Relaxed structures: P63/mmc Mg(0001) on Fm-3m NdS(100)

15 cells of Mg(0001) on 8 of NdS(100), with [25-70] along [001]; the film is strained by +3.3% and −0.6% in the plane and −0.6% along its normal. The learned potential PET-MAD placed the film on the substrate, for up to three pairs of terminations. DFT then relaxed up to 6 Å on each side of the interface, with the rest of the substrate held and the rest of the film rigid, and the same atoms of each slab alone.

The interface (Mg75Nd40S40), relaxed in r2SCAN+rVV10:
155
Lattice="8.111 8.111 0 -8.111 8.111 0 0 0 40.32" pbc="T T F"
S -2.027 2.035 7.381
S 2.029 2.035 7.381
S -6.082 6.091 7.381
S -2.027 6.091 7.381
S 2.028 6.091 7.381
S 6.084 6.091 7.381
S -2.027 10.146 7.381
S 2.029 10.146 7.381
Nd 0 0.007 7.64
Nd -4.056 4.062 7.64
Nd 0 4.062 7.64
Nd 4.055 4.062 7.64
Nd -4.056 8.118 7.64
Nd 0 8.118 7.64
Nd 4.055 8.118 7.64
Nd 0 12.173 7.64
S 0 0.006 10.469
Nd -2.027 2.033 10.451
Nd 2.029 2.033 10.451
S -4.056 4.062 10.469
S 0 4.062 10.469
S 4.055 4.062 10.469
Nd -6.082 6.089 10.451
Nd -2.027 6.089 10.451
Nd 2.029 6.089 10.451
Nd 6.084 6.089 10.451
S -4.056 8.117 10.469
S 0 8.117 10.469
S 4.055 8.117 10.469
Nd -2.027 10.144 10.451
Nd 2.029 10.144 10.451
S 0 12.173 10.469
Nd 0 0 13.408
S -2.028 2.028 13.408
S 2.028 2.028 13.408
Nd -4.056 4.056 13.408
Nd 0 4.056 13.408
Nd 4.056 4.056 13.408
S -6.083 6.083 13.408
S -2.028 6.083 13.408
S 2.028 6.083 13.408
S 6.083 6.083 13.408
Nd -4.056 8.111 13.408
Nd 0 8.111 13.408
Nd 4.056 8.111 13.408
S -2.028 10.139 13.408
S 2.028 10.139 13.408
Nd 0 12.167 13.408
Nd 2.021 2.031 16.286
S -0.001 4.051 16.287
S 4.053 4.064 16.336
Nd -2.025 6.071 16.283
Nd 2.015 6.091 16.291
Nd 6.092 6.093 16.288
S -8.099 8.108 16.277
S -4.056 8.108 16.312
S -0.016 8.108 16.273
S 4.051 8.108 16.344
Nd -2.025 10.145 16.283
Nd 2.015 10.126 16.291
Nd 6.092 10.123 16.288
S -0.002 12.165 16.287
S 4.053 12.152 16.337
Nd 2.021 14.185 16.286
S 2.025 2.026 19.13
S -2.034 6.077 19.122
Nd -8.097 8.106 19.143
Nd -0.019 8.107 19.139
S -2.034 10.136 19.121
S 2.025 14.187 19.131
Nd -0.001 4.052 19.173
S 2.022 6.084 19.16
S 2.022 10.13 19.16
S 6.083 10.133 19.158
Nd -0.002 12.162 19.172
S -2.029 14.192 19.157
Nd -4.061 4.084 19.303
Nd -4.063 8.107 19.252
Nd 4.056 8.106 19.305
Nd -4.061 12.13 19.3
Mg 1.476 6.466 22.019
Mg 1.477 9.777 22.009
Mg -1.353 1.654 22.101
Mg -1.351 14.589 22.112
Mg 1.427 12.999 22.349
Mg 1.425 3.244 22.356
Mg -1.306 4.885 22.379
Mg -6.718 8.122 22.424
Mg -1.29 8.122 22.434
Mg -1.305 11.358 22.384
Mg -3.992 6.494 22.455
Mg -3.992 9.749 22.451
Mg 4.103 4.88 22.605
Mg 4.102 11.363 22.61
Mg 4.074 8.122 22.657
Mg 0.632 8.122 24.94
Mg 0.585 1.646 24.982
Mg -2.076 3.234 25.006
Mg 0.612 4.904 24.967
Mg -2.099 6.492 25.008
Mg -4.826 8.122 25.044
Mg 6.045 8.122 24.987
Mg -2.099 9.751 25.008
Mg 0.613 11.339 24.966
Mg -2.077 13.009 25.007
Mg 0.585 14.597 24.981
Mg -4.831 4.894 25.066
Mg 3.272 6.491 25.085
Mg 3.272 9.752 25.086
Mg -4.83 11.35 25.065
Mg -1.264 1.633 27.589
Mg 1.44 3.255 27.589
Mg -1.264 4.877 27.589
Mg 4.144 4.877 27.589
Mg -3.967 6.5 27.589
Mg 1.44 6.5 27.589
Mg -6.671 8.122 27.589
Mg -1.264 8.122 27.589
Mg 4.144 8.122 27.589
Mg -3.967 9.744 27.589
Mg 1.44 9.744 27.589
Mg -1.264 11.366 27.589
Mg 4.144 11.366 27.589
Mg 1.44 12.988 27.589
Mg -1.264 14.611 27.589
Mg 0.593 1.632 30.169
Mg -2.111 3.255 30.169
Mg -4.815 4.877 30.169
Mg 0.593 4.877 30.169
Mg -2.111 6.499 30.169
Mg 3.296 6.499 30.169
Mg -4.815 8.121 30.169
Mg 0.593 8.121 30.169
Mg 6 8.121 30.169
Mg -2.111 9.743 30.169
Mg 3.296 9.743 30.169
Mg -4.815 11.366 30.169
Mg 0.593 11.366 30.169
Mg -2.111 12.988 30.169
Mg 0.593 14.61 30.169
Mg -1.262 1.631 32.768
Mg 1.442 3.254 32.768
Mg -1.262 4.876 32.768
Mg 4.145 4.876 32.768
Mg -3.966 6.498 32.768
Mg 1.442 6.498 32.768
Mg -6.67 8.12 32.768
Mg -1.262 8.12 32.768
Mg 4.145 8.12 32.768
Mg -3.966 9.743 32.768
Mg 1.442 9.743 32.768
Mg -1.262 11.365 32.768
Mg 4.145 11.365 32.768
Mg 1.442 12.987 32.768
Mg -1.262 14.609 32.768

The strained slab of P63/mmc Mg(0001) alone (Mg75), relaxed in r2SCAN+rVV10:
75
Lattice="8.111 8.111 0 -8.111 8.111 0 0 0 24" pbc="T T F"
Mg -1.271 1.63 6.824
Mg 1.431 3.253 6.825
Mg -1.271 4.873 6.823
Mg 4.135 4.872 6.827
Mg -3.976 6.497 6.824
Mg 1.432 6.497 6.828
Mg -6.679 8.119 6.822
Mg -1.272 8.119 6.822
Mg 4.137 8.119 6.833
Mg -3.975 9.741 6.824
Mg 1.432 9.741 6.828
Mg -1.271 11.364 6.823
Mg 4.135 11.365 6.828
Mg 1.431 12.986 6.825
Mg -1.271 14.609 6.824
Mg 0.604 1.632 9.424
Mg -2.101 3.256 9.423
Mg -4.803 4.878 9.424
Mg 0.602 4.875 9.425
Mg -2.1 6.5 9.423
Mg 3.305 6.498 9.422
Mg -4.803 8.122 9.423
Mg 0.602 8.122 9.428
Mg 6.009 8.122 9.426
Mg -2.1 9.744 9.423
Mg 3.305 9.744 9.422
Mg -4.803 11.365 9.424
Mg 0.602 11.368 9.425
Mg -2.101 12.988 9.423
Mg 0.604 14.611 9.425
Mg -1.272 1.631 11.999
Mg 1.432 3.253 11.999
Mg -1.272 4.875 11.999
Mg 4.136 4.875 11.999
Mg -3.975 6.497 11.999
Mg 1.432 6.497 11.999
Mg -6.679 8.12 11.999
Mg -1.272 8.12 11.999
Mg 4.136 8.12 11.999
Mg -3.975 9.742 11.999
Mg 1.432 9.742 11.999
Mg -1.272 11.364 11.999
Mg 4.136 11.364 11.999
Mg 1.432 12.986 11.999
Mg -1.272 14.608 11.999
Mg 0.585 1.63 14.579
Mg -2.119 3.253 14.579
Mg -4.823 4.875 14.579
Mg 0.585 4.875 14.579
Mg -2.119 6.497 14.579
Mg 3.288 6.497 14.579
Mg -4.823 8.119 14.579
Mg 0.585 8.119 14.579
Mg 5.992 8.119 14.579
Mg -2.119 9.742 14.579
Mg 3.288 9.742 14.579
Mg -4.823 11.364 14.579
Mg 0.585 11.364 14.579
Mg -2.119 12.986 14.579
Mg 0.585 14.608 14.579
Mg -1.27 1.629 17.178
Mg 1.433 3.252 17.178
Mg -1.27 4.874 17.178
Mg 4.137 4.874 17.178
Mg -3.974 6.496 17.178
Mg 1.433 6.496 17.178
Mg -6.678 8.118 17.178
Mg -1.27 8.118 17.178
Mg 4.137 8.118 17.178
Mg -3.974 9.741 17.178
Mg 1.433 9.741 17.178
Mg -1.27 11.363 17.178
Mg 4.137 11.363 17.178
Mg 1.433 12.985 17.178
Mg -1.27 14.607 17.178
